Relaxed structures from a DFT study of RuCp2 adsorbed on bare TiN(111), ending in Ti

They can include metastable forms and reference structures, such as a clean host or a free molecule. Learned potentials proposed many of the starting structures, and made any amorphous part.

A slab (C10H10N36O12RuTi48, net moment 2.3 μB), relaxed in r2SCAN+rVV10 with the first 48 atoms held:
117
Lattice="10.3475 0 0 -5.1737 8.9612 0 0 0 29" pbc="T T F"
O 1.725 0 5
O 6.898 0 5
O -0.862 1.494 5
O 4.311 1.494 5
O 1.725 2.987 5
O 6.898 2.987 5
O -0.862 4.481 5
O 4.311 4.481 5
O -3.449 5.974 5
O 1.725 5.974 5
O -0.862 7.468 5
O 4.311 7.468 5
Ti 3.449 0 5.95
Ti 8.623 0 5.95
Ti 0.862 1.494 5.95
Ti 6.036 1.494 5.95
Ti -1.725 2.987 5.95
Ti 3.449 2.987 5.95
Ti 0.862 4.481 5.95
Ti 6.036 4.481 5.95
Ti -1.725 5.974 5.95
Ti 3.449 5.974 5.95
Ti -4.311 7.468 5.95
Ti 0.862 7.468 5.95
N 0 0 7.17
N 5.174 0 7.17
N 2.587 1.494 7.17
N 7.761 1.494 7.17
N 0 2.987 7.17
N 5.174 2.987 7.17
N -2.587 4.481 7.17
N 2.587 4.481 7.17
N 0 5.974 7.17
N 5.174 5.974 7.17
N -2.587 7.468 7.17
N 2.587 7.468 7.17
Ti 1.725 0 8.389
Ti 6.898 0 8.389
Ti -0.862 1.494 8.389
Ti 4.311 1.494 8.389
Ti 1.725 2.987 8.389
Ti 6.898 2.987 8.389
Ti -0.862 4.481 8.389
Ti 4.311 4.481 8.389
Ti -3.449 5.974 8.389
Ti 1.725 5.974 8.389
Ti -0.862 7.468 8.389
Ti 4.311 7.468 8.389
N 3.456 0.009 9.628
N 0.868 1.492 9.624
N 6.034 1.497 9.627
N -1.724 2.987 9.619
N 3.45 2.991 9.629
N 0.874 4.484 9.625
N 6.038 4.49 9.618
N -1.715 5.984 9.618
N 3.441 5.978 9.63
N -4.311 7.475 9.621
N 0.863 7.473 9.635
N 3.441 8.958 9.626
Ti 7.758 1.499 10.849
Ti -0.003 2.984 10.842
Ti 5.198 0.001 10.879
Ti 2.589 1.507 10.872
Ti 5.17 3.001 10.863
Ti -2.575 4.49 10.85
Ti 2.599 4.47 10.878
Ti 0.023 5.973 10.868
Ti 5.17 5.998 10.853
Ti -2.592 7.489 10.856
Ti 2.553 7.47 10.899
Ti 5.163 8.954 10.869
N -0.831 4.466 12.045
N -3.447 5.998 12.048
N 1.699 0.002 12.072
N -0.856 1.488 12.067
N 4.327 1.504 12.068
N 1.74 2.991 12.092
N 6.916 2.999 12.059
N 4.309 4.49 12.082
N 1.718 5.988 12.11
N -0.87 7.484 12.065
N 4.3 7.473 12.086
N 1.713 8.959 12.13
Ti 8.631 0.006 13.189
Ti 0.868 1.51 13.173
Ti 6.039 1.523 13.23
Ti -1.68 3 13.161
Ti 0.898 4.471 13.178
Ti 6.033 4.461 13.152
Ti -1.702 5.943 13.185
Ti 3.443 6.001 13.182
Ti -4.255 7.446 13.218
Ti 3.393 0.003 13.275
Ti 3.521 2.961 13.353
Ti 0.738 7.493 13.358
C -2.493 7.424 14.797
C 5.462 3.279 14.865
C -1.061 6.74 14.954
H 5.825 4.389 15.062
H -1.155 5.627 15.169
H -3.324 6.776 15.173
H 3.205 3.579 15.293
Ru 4.635 0.813 15.376
H 7.368 2.179 15.497
C 4.131 2.972 15.501
C 6.289 2.275 15.626
C -2.348 8.61 15.728
H 1.919 0.161 16.033
C -0.357 7.5 16.005
H 0.534 7.101 16.473
C -1.281 8.355 16.672
C 4.323 2.418 16.82
C 5.674 1.997 16.898
H 3.571 2.346 17.593
H 6.16 1.535 17.746
H -1.252 8.65 17.713

A slab (C10H10N36O12RuTi48, net moment 0.9 μB), relaxed in r2SCAN+rVV10 with the first 48 atoms held:
117
Lattice="10.3475 0 0 -5.1737 8.9612 0 0 0 29" pbc="T T F"
O 1.725 0 5
O 6.898 0 5
O -0.862 1.494 5
O 4.311 1.494 5
O 1.725 2.987 5
O 6.898 2.987 5
O -0.862 4.481 5
O 4.311 4.481 5
O -3.449 5.974 5
O 1.725 5.974 5
O -0.862 7.468 5
O 4.311 7.468 5
Ti 3.449 0 5.95
Ti 8.623 0 5.95
Ti 0.862 1.494 5.95
Ti 6.036 1.494 5.95
Ti -1.725 2.987 5.95
Ti 3.449 2.987 5.95
Ti 0.862 4.481 5.95
Ti 6.036 4.481 5.95
Ti -1.725 5.974 5.95
Ti 3.449 5.974 5.95
Ti -4.311 7.468 5.95
Ti 0.862 7.468 5.95
N 0 0 7.17
N 5.174 0 7.17
N 2.587 1.494 7.17
N 7.761 1.494 7.17
N 0 2.987 7.17
N 5.174 2.987 7.17
N -2.587 4.481 7.17
N 2.587 4.481 7.17
N 0 5.974 7.17
N 5.174 5.974 7.17
N -2.587 7.468 7.17
N 2.587 7.468 7.17
Ti 1.725 0 8.389
Ti 6.898 0 8.389
Ti -0.862 1.494 8.389
Ti 4.311 1.494 8.389
Ti 1.725 2.987 8.389
Ti 6.898 2.987 8.389
Ti -0.862 4.481 8.389
Ti 4.311 4.481 8.389
Ti -3.449 5.974 8.389
Ti 1.725 5.974 8.389
Ti -0.862 7.468 8.389
Ti 4.311 7.468 8.389
N 3.438 -0.001 9.625
N 8.617 0.005 9.612
N 0.867 1.506 9.625
N 6.028 1.504 9.63
N -1.721 3 9.629
N 3.459 2.989 9.636
N 0.873 4.485 9.625
N 6.049 4.477 9.64
N -1.726 5.971 9.642
N 3.462 5.972 9.624
N -4.308 7.462 9.625
N 0.854 7.47 9.617
Ti 0.023 -0.001 10.819
Ti 5.164 0.012 10.845
Ti 2.559 7.437 10.833
Ti 2.574 1.494 10.864
Ti 7.732 1.545 10.851
Ti 0.003 2.999 10.866
Ti 5.193 2.98 10.904
Ti -2.573 4.475 10.91
Ti 2.602 4.5 10.872
Ti 0.017 5.978 10.855
Ti 5.188 5.969 10.876
Ti -2.614 7.454 10.877
N 6.855 0.021 12.014
N -0.843 1.515 12.003
N 1.704 0.019 12.074
N 4.317 1.5 12.094
N 1.733 2.99 12.088
N 6.91 2.968 12.148
N -0.847 4.485 12.114
N 4.328 4.482 12.111
N -3.435 5.969 12.116
N 1.735 5.982 12.078
N 4.327 7.448 12.054
N -0.872 7.483 12.071
Ti 8.584 -0.001 13.015
Ti 3.45 0.043 13.191
Ti 3.44 2.994 13.203
Ti 0.89 4.461 13.175
Ti 6.055 4.508 13.217
Ti -1.662 5.997 13.23
Ti 3.449 5.993 13.235
Ti -4.336 7.542 13.24
Ti 0.891 7.467 13.245
Ti 6.03 1.406 13.304
Ti 0.815 1.489 13.28
Ti -1.662 2.906 13.281
H 0.094 3.122 14.197
H 5.184 5.98 14.191
C 9.223 1.214 14.782
C 4.841 8.894 14.753
C -0.28 7.062 14.942
C -0.385 8.612 14.909
H -1.462 8.899 15.149
H -1.2 6.578 15.349
Ru 2.607 8.573 15.335
C 0.944 6.842 15.788
C 5.736 0.138 15.962
H 1.252 5.843 16.074
C 4.753 8.352 16.104
C 8.778 1.382 16.155
H 5.591 1.106 16.429
H 5.209 7.424 16.421
H 8.212 2.228 16.52
C 1.117 7.967 16.655
C 9.26 0.307 16.949
H 1.462 7.931 17.68
H 9.073 0.171 18.005

A slab (C10H10N36O12RuTi48), relaxed in rev-vdW-DF2 with the first 48 atoms held:
117
Lattice="10.362 0 0 -5.181 8.9737 0 0 0 29.0406" pbc="T T F"
O 1.727 0 5.007
O 6.908 0 5.007
O -0.863 1.496 5.007
O 4.317 1.496 5.007
O 1.727 2.991 5.007
O 6.908 2.991 5.007
O -0.863 4.487 5.007
O 4.317 4.487 5.007
O -3.454 5.982 5.007
O 1.727 5.982 5.007
O -0.863 7.479 5.007
O 4.317 7.479 5.007
Ti 3.454 0 5.958
Ti 8.635 0 5.958
Ti 0.863 1.496 5.958
Ti 6.045 1.496 5.958
Ti -1.727 2.991 5.958
Ti 3.454 2.991 5.958
Ti 0.863 4.487 5.958
Ti 6.045 4.487 5.958
Ti -1.727 5.982 5.958
Ti 3.454 5.982 5.958
Ti -4.317 7.479 5.958
Ti 0.863 7.479 5.958
N 0 0 7.18
N 5.181 0 7.18
N 2.591 1.496 7.18
N 7.772 1.496 7.18
N 0 2.991 7.18
N 5.181 2.991 7.18
N -2.591 4.487 7.18
N 2.591 4.487 7.18
N 0 5.982 7.18
N 5.181 5.982 7.18
N -2.591 7.479 7.18
N 2.591 7.479 7.18
Ti 1.727 0 8.401
Ti 6.908 0 8.401
Ti -0.863 1.496 8.401
Ti 4.317 1.496 8.401
Ti 1.727 2.991 8.401
Ti 6.908 2.991 8.401
Ti -0.863 4.487 8.401
Ti 4.317 4.487 8.401
Ti -3.454 5.982 8.401
Ti 1.727 5.982 8.401
Ti -0.863 7.479 8.401
Ti 4.317 7.479 8.401
N 3.461 0.01 9.641
N 0.871 1.494 9.639
N 6.044 1.499 9.639
N -1.725 2.99 9.633
N 3.454 2.995 9.644
N 0.874 4.489 9.639
N 6.046 4.495 9.63
N -1.717 5.992 9.631
N 3.446 5.985 9.644
N -4.318 7.486 9.634
N 0.865 7.482 9.648
N 3.447 8.968 9.639
Ti 5.205 0.002 10.892
Ti 2.592 1.51 10.892
Ti 7.773 1.498 10.863
Ti 0 2.986 10.858
Ti 5.18 3.002 10.874
Ti -2.577 4.496 10.859
Ti 2.599 4.476 10.893
Ti 0.021 5.98 10.884
Ti 5.175 6.006 10.868
Ti -2.595 7.499 10.866
Ti 2.561 7.476 10.909
Ti 5.172 8.967 10.882
N 1.703 0.004 12.099
N -0.858 1.49 12.094
N 4.333 1.504 12.092
N 1.748 2.992 12.129
N 6.93 3.001 12.081
N -0.834 4.47 12.076
N 4.313 4.495 12.099
N -3.45 6.003 12.063
N 1.72 5.999 12.142
N -0.869 7.491 12.077
N 4.308 7.486 12.117
N 1.719 8.97 12.151
Ti 8.643 0.007 13.195
Ti 0.864 1.512 13.188
Ti 6.044 1.525 13.246
Ti -1.687 3.003 13.17
Ti 0.898 4.481 13.191
Ti 6.038 4.465 13.159
Ti -1.709 5.964 13.194
Ti 3.453 6.003 13.195
Ti -4.252 7.45 13.229
Ti -1.772 8.956 13.282
Ti 3.546 2.964 13.367
Ti 0.738 7.51 13.36
C -2.5 7.429 14.819
C 5.478 3.274 14.875
C -1.061 6.757 14.974
H 5.861 4.386 15.075
H -1.143 5.626 15.165
H -3.336 6.772 15.196
H 3.223 3.583 15.341
Ru 4.643 0.806 15.402
H 7.399 2.138 15.448
C 4.157 2.976 15.54
C 6.316 2.252 15.61
C -2.365 8.621 15.75
C -0.369 7.507 16.042
H 1.901 0.163 16.051
H 0.527 7.107 16.519
C -1.301 8.366 16.706
C 5.73 1.977 16.903
C 4.377 2.418 16.859
H 6.238 1.51 17.746
H 3.64 2.356 17.659
H -1.285 8.657 17.757

A slab (C10H10N36O12RuTi48), relaxed in vdW-DF2 with the first 48 atoms held:
117
Lattice="10.6041 0 0 -5.3021 9.1834 0 0 0 29.7192" pbc="T T F"
O 1.768 0 5.124
O 7.069 0 5.124
O -0.883 1.531 5.124
O 4.418 1.531 5.124
O 1.768 3.061 5.124
O 7.069 3.061 5.124
O -0.883 4.592 5.124
O 4.418 4.592 5.124
O -3.535 6.122 5.124
O 1.768 6.122 5.124
O -0.883 7.653 5.124
O 4.418 7.653 5.124
Ti 3.534 0 6.098
Ti 8.837 0 6.098
Ti 0.883 1.531 6.098
Ti 6.186 1.531 6.098
Ti -1.768 3.061 6.098
Ti 3.534 3.061 6.098
Ti 0.883 4.592 6.098
Ti 6.186 4.592 6.098
Ti -1.768 6.122 6.098
Ti 3.534 6.122 6.098
Ti -4.418 7.653 6.098
Ti 0.883 7.653 6.098
N 0 0 7.348
N 5.302 0 7.348
N 2.651 1.531 7.348
N 7.953 1.531 7.348
N 0 3.061 7.348
N 5.302 3.061 7.348
N -2.651 4.592 7.348
N 2.651 4.592 7.348
N 0 6.122 7.348
N 5.302 6.122 7.348
N -2.651 7.653 7.348
N 2.651 7.653 7.348
Ti 1.768 0 8.597
Ti 7.069 0 8.597
Ti -0.883 1.531 8.597
Ti 4.418 1.531 8.597
Ti 1.768 3.061 8.597
Ti 7.069 3.061 8.597
Ti -0.883 4.592 8.597
Ti 4.418 4.592 8.597
Ti -3.535 6.122 8.597
Ti 1.768 6.122 8.597
Ti -0.883 7.653 8.597
Ti 4.418 7.653 8.597
N 3.538 0.004 9.866
N 0.892 1.531 9.858
N 6.182 1.531 9.862
N -1.77 3.065 9.855
N 3.537 3.06 9.865
N 0.893 4.598 9.86
N 6.187 4.596 9.854
N -1.759 6.134 9.86
N 3.533 6.12 9.859
N -4.413 7.658 9.858
N 0.88 7.656 9.871
N 3.527 9.182 9.857
Ti 2.648 1.539 11.142
Ti 7.954 1.535 11.107
Ti -0.004 3.06 11.095
Ti 5.305 3.072 11.128
Ti -2.647 4.612 11.121
Ti 2.666 4.574 11.139
Ti 0.012 6.12 11.149
Ti 5.306 6.139 11.113
Ti 2.629 7.642 11.136
Ti -2.646 7.674 11.14
Ti 5.29 9.179 11.125
Ti 0.01 9.179 11.161
N 1.743 0.004 12.397
N 7.066 -0.001 12.409
N 4.425 1.534 12.364
N 9.72 1.528 12.363
N 1.782 3.059 12.396
N 7.089 3.075 12.373
N -0.86 4.586 12.368
N 4.413 4.595 12.382
N -3.529 6.141 12.361
N 1.768 6.127 12.397
N -0.881 7.651 12.417
N 4.404 7.66 12.374
Ti 8.845 0.005 13.501
Ti 0.869 1.556 13.477
Ti -1.717 3.073 13.457
Ti 0.93 4.585 13.491
Ti 6.157 4.564 13.481
Ti 3.527 6.152 13.485
Ti -4.399 7.629 13.52
Ti 6.172 1.547 13.584
Ti -1.784 6.107 13.551
Ti 0.864 7.716 13.617
Ti -1.788 9.171 13.621
Ti 3.61 3.018 13.679
C 5.565 3.409 15.287
C -2.79 7.577 15.293
H 5.878 4.537 15.432
H -3.868 7.361 15.54
Ru 4.807 0.828 15.63
H -2.045 5.415 15.6
H 3.317 3.68 15.745
C -1.851 6.492 15.748
C 4.234 3.087 15.936
H 7.531 2.438 15.967
C 6.453 2.463 16.071
C -2.326 8.79 16.107
H 2.193 0.274 16.451
C -0.992 6.967 16.741
C -1.26 8.338 17.007
C 4.449 2.486 17.236
C 5.813 2.112 17.312
H -0.251 6.367 17.252
H 3.696 2.349 17.997
H -1.021 8.792 17.96
H 6.297 1.618 18.142

A slab (C10H10N36O12RuTi48), relaxed in rev-vdW-DF2 with the first 48 atoms held:
117
Lattice="10.362 0 0 -5.181 8.9737 0 0 0 29.0406" pbc="T T F"
O 1.727 0 5.007
O 6.908 0 5.007
O -0.863 1.496 5.007
O 4.317 1.496 5.007
O 1.727 2.991 5.007
O 6.908 2.991 5.007
O -0.863 4.487 5.007
O 4.317 4.487 5.007
O -3.454 5.982 5.007
O 1.727 5.982 5.007
O -0.863 7.479 5.007
O 4.317 7.479 5.007
Ti 3.454 0 5.958
Ti 8.635 0 5.958
Ti 0.863 1.496 5.958
Ti 6.045 1.496 5.958
Ti -1.727 2.991 5.958
Ti 3.454 2.991 5.958
Ti 0.863 4.487 5.958
Ti 6.045 4.487 5.958
Ti -1.727 5.982 5.958
Ti 3.454 5.982 5.958
Ti -4.317 7.479 5.958
Ti 0.863 7.479 5.958
N 0 0 7.18
N 5.181 0 7.18
N 2.591 1.496 7.18
N 7.772 1.496 7.18
N 0 2.991 7.18
N 5.181 2.991 7.18
N -2.591 4.487 7.18
N 2.591 4.487 7.18
N 0 5.982 7.18
N 5.181 5.982 7.18
N -2.591 7.479 7.18
N 2.591 7.479 7.18
Ti 1.727 0 8.401
Ti 6.908 0 8.401
Ti -0.863 1.496 8.401
Ti 4.317 1.496 8.401
Ti 1.727 2.991 8.401
Ti 6.908 2.991 8.401
Ti -0.863 4.487 8.401
Ti 4.317 4.487 8.401
Ti -3.454 5.982 8.401
Ti 1.727 5.982 8.401
Ti -0.863 7.479 8.401
Ti 4.317 7.479 8.401
N 8.63 0.006 9.625
N 0.868 1.508 9.64
N 6.036 1.506 9.643
N -1.722 3.005 9.643
N 0.875 4.492 9.639
N 3.467 5.979 9.637
N 0.854 7.48 9.63
N 6.047 7.471 9.639
N -1.74 8.973 9.639
N 3.463 2.993 9.651
N 6.056 4.482 9.653
N -1.73 5.978 9.656
Ti 0.024 -0.001 10.835
Ti 2.565 7.45 10.844
Ti 5.168 0.011 10.858
Ti 2.58 1.495 10.881
Ti 7.744 1.545 10.862
Ti 0.005 3.007 10.879
Ti 5.201 2.985 10.916
Ti -2.581 4.478 10.921
Ti 2.605 4.504 10.885
Ti 0.015 5.986 10.868
Ti 5.196 5.974 10.889
Ti -2.618 7.467 10.89
N 6.866 0.021 12.03
N -0.846 1.516 12.02
N 1.71 0.019 12.101
N 4.323 1.502 12.118
N 1.736 2.991 12.116
N -0.85 4.49 12.138
N 4.33 4.487 12.136
N -3.439 5.982 12.142
N 1.739 5.99 12.1
N -0.874 7.493 12.091
N 4.331 7.457 12.07
N 6.918 2.968 12.18
Ti 3.416 8.969 13.032
Ti 3.464 0.036 13.203
Ti 3.446 2.997 13.215
Ti 0.885 4.469 13.192
Ti 6.056 4.523 13.228
Ti -1.662 6.004 13.237
Ti 3.457 6.01 13.248
Ti 6.039 1.401 13.305
Ti 0.802 1.488 13.291
Ti -1.661 2.904 13.289
Ti 0.89 7.481 13.255
Ti -4.356 7.553 13.253
H 0.093 3.125 14.234
H 5.189 5.988 14.226
C 9.22 1.219 14.793
C 4.841 8.913 14.777
C -0.385 8.576 14.941
C -0.278 7.025 14.956
H -1.474 8.869 15.165
H -1.209 6.526 15.352
Ru 2.598 8.579 15.362
C 0.943 6.794 15.801
C 5.731 0.08 16.013
H 1.266 5.786 16.071
C 4.747 8.377 16.134
C 8.763 1.396 16.168
H 5.572 1.044 16.502
H 8.19 2.25 16.527
H 5.209 7.447 16.463
C 1.122 7.911 16.685
C 9.249 0.327 16.974
H 1.47 7.857 17.717
H 9.062 0.199 18.039

A slab (C10H10N36O12RuTi48), relaxed in vdW-DF2 with the first 48 atoms held:
117
Lattice="10.6041 0 0 -5.3021 9.1834 0 0 0 29.7192" pbc="T T F"
O 1.768 0 5.124
O 7.069 0 5.124
O -0.883 1.531 5.124
O 4.418 1.531 5.124
O 1.768 3.061 5.124
O 7.069 3.061 5.124
O -0.883 4.592 5.124
O 4.418 4.592 5.124
O -3.535 6.122 5.124
O 1.768 6.122 5.124
O -0.883 7.653 5.124
O 4.418 7.653 5.124
Ti 3.534 0 6.098
Ti 8.837 0 6.098
Ti 0.883 1.531 6.098
Ti 6.186 1.531 6.098
Ti -1.768 3.061 6.098
Ti 3.534 3.061 6.098
Ti 0.883 4.592 6.098
Ti 6.186 4.592 6.098
Ti -1.768 6.122 6.098
Ti 3.534 6.122 6.098
Ti -4.418 7.653 6.098
Ti 0.883 7.653 6.098
N 0 0 7.348
N 5.302 0 7.348
N 2.651 1.531 7.348
N 7.953 1.531 7.348
N 0 3.061 7.348
N 5.302 3.061 7.348
N -2.651 4.592 7.348
N 2.651 4.592 7.348
N 0 6.122 7.348
N 5.302 6.122 7.348
N -2.651 7.653 7.348
N 2.651 7.653 7.348
Ti 1.768 0 8.597
Ti 7.069 0 8.597
Ti -0.883 1.531 8.597
Ti 4.418 1.531 8.597
Ti 1.768 3.061 8.597
Ti 7.069 3.061 8.597
Ti -0.883 4.592 8.597
Ti 4.418 4.592 8.597
Ti -3.535 6.122 8.597
Ti 1.768 6.122 8.597
Ti -0.883 7.653 8.597
Ti 4.418 7.653 8.597
N 8.837 0.006 9.847
N 0.894 1.541 9.864
N 6.179 1.532 9.868
N -1.758 3.07 9.861
N 3.542 3.06 9.872
N 0.896 4.597 9.86
N 6.188 4.586 9.87
N -1.773 6.118 9.873
N 3.541 6.122 9.861
N 0.875 7.655 9.855
N 6.18 7.652 9.864
N -1.777 9.182 9.867
Ti 0.029 0.011 11.102
Ti 2.652 1.522 11.143
Ti 7.937 1.584 11.102
Ti 0.012 3.087 11.132
Ti 2.671 4.598 11.135
Ti 7.949 4.565 11.149
Ti 0.017 6.13 11.099
Ti 5.312 6.118 11.136
Ti -2.686 7.647 11.137
Ti 2.619 7.632 11.101
Ti -0.02 9.179 11.13
Ti 5.309 3.046 11.155
N 7.022 0.01 12.315
N -0.858 1.546 12.295
N 1.766 0.015 12.412
N 4.426 1.52 12.423
N 7.086 3.042 12.445
N 1.792 3.072 12.4
N -0.868 4.593 12.407
N 4.429 4.59 12.412
N 1.768 6.136 12.361
N 7.059 6.121 12.397
N 4.424 7.634 12.356
N -0.909 7.662 12.376
Ti 3.461 9.156 13.38
Ti 3.537 3.063 13.524
Ti 0.922 4.606 13.523
Ti 6.192 4.625 13.521
Ti -1.753 6.107 13.466
Ti 3.554 0.02 13.553
Ti 0.841 1.541 13.615
Ti 6.214 1.497 13.551
Ti -1.668 2.947 13.602
Ti 3.513 6.146 13.567
Ti 0.879 7.625 13.634
Ti 6.132 7.735 13.574
H 0.104 3.232 14.515
H 5.294 6.11 14.515
C 10.385 0.042 15.117
C 9.516 1.274 15.131
C -0.428 6.765 15.298
H -1.395 6.197 15.467
C -0.415 8.237 15.523
Ru 2.759 8.695 15.629
H -1.388 8.714 15.742
C 0.807 6.241 15.847
H 0.963 5.181 16.032
C 9.059 1.438 16.514
C 0.724 8.52 16.466
C 5.045 8.713 16.488
C 1.458 7.272 16.668
H 5.56 7.824 16.826
H 8.462 2.264 16.873
H 5.907 0.093 17.234
C 9.623 0.417 17.327
H 1.96 6.997 17.591
H 9.473 0.298 18.391
